Relaxed structures: Fm-3m Al(111) on R-3m B(10-11)

3 cells of Al(111) on 1 of B(10-11), with [11-2] along [1-210]; the film is strained by +4.3% and +0.5% in the plane and −1.7% along its normal. The learned potential PET-MAD placed the film on the substrate, for up to three pairs of terminations. DFT then relaxed up to 6 Å on each side of the interface, with the rest of the substrate held and the rest of the film rigid, and the same atoms of each slab alone.

The interface (Al18B48), relaxed in r2SCAN+rVV10:
66
Lattice="4.896 0 0 -2.448 4.4025 0 0 0 40.96" pbc="T T F"
B 2.449 1.077 6.638
B 2.45 2.673 6.686
B -0.899 1.881 7.075
B 0.896 1.88 7.074
B 1.558 0.407 7.933
B 3.336 0.406 7.934
B -1.572 3.313 8.001
B 1.574 3.313 7.999
B -1.005 1.838 8.866
B 1.007 1.838 8.865
B 2.448 0.91 9.35
B 2.448 2.693 9.436
B 0.001 2.365 10.472
B 0 4.169 10.565
B -1.443 3.222 11.049
B 1.443 3.222 11.049
B -0.871 1.752 11.895
B 0.871 1.752 11.895
B 1.577 0.247 11.975
B 3.319 0.247 11.975
B -1.443 3.18 12.822
B 1.443 3.18 12.822
B 0 2.237 13.324
B 0 4.024 13.416
B 2.448 3.739 14.47
B 0 1.123 14.562
B 1.443 0.18 15.064
B 3.453 0.18 15.064
B -1.577 3.114 15.911
B 1.577 3.114 15.911
B -0.871 1.608 15.991
B 0.871 1.608 15.991
B 1.443 0.139 16.838
B 3.453 0.139 16.838
B 2.451 3.601 17.335
B 0.004 0.983 17.433
B 2.466 0.697 18.496
B 2.465 2.493 18.572
B 1.03 1.543 19.071
B 3.908 1.544 19.063
B 1.609 0.082 19.948
B 3.339 0.085 19.946
B -1.546 2.982 19.992
B 1.598 2.985 20
B 0.988 1.522 20.837
B 3.965 1.522 20.835
B 2.476 0.644 21.378
B 2.477 2.398 21.41
Al 0.291 1.485 23.109
Al 2.669 3.072 23.419
Al 0.22 4.316 23.387
Al 1.86 1.474 25.532
Al 4.313 0.047 25.587
Al -0.572 2.918 25.578
Al 3.502 1.462 27.85
Al 1.054 2.93 27.85
Al -1.394 4.397 27.85
Al 0.238 1.462 30.107
Al 2.686 2.93 30.107
Al 0.238 4.397 30.107
Al 1.898 1.458 32.359
Al -0.55 2.926 32.359
Al 1.898 4.394 32.359
Al 3.542 1.453 34.644
Al 1.094 2.921 34.644
Al -1.354 4.388 34.644

The strained slab of Fm-3m Al(111) alone (Al18), relaxed in r2SCAN+rVV10:
18
Lattice="4.896 0 0 -2.448 4.4025 0 0 0 25.6" pbc="T T F"
Al 1.317 1.429 7.063
Al -1.131 2.896 7.063
Al 1.317 4.364 7.063
Al 2.963 1.426 9.368
Al 0.515 2.894 9.368
Al -1.933 4.361 9.368
Al -0.292 1.428 11.671
Al 2.156 2.895 11.671
Al -0.292 4.363 11.671
Al 1.34 1.428 13.929
Al -1.108 2.895 13.929
Al 1.34 4.363 13.929
Al 3 1.424 16.18
Al 0.552 2.891 16.18
Al -1.896 4.359 16.18
Al -0.252 1.419 18.465
Al 2.196 2.886 18.465
Al -0.252 4.354 18.465
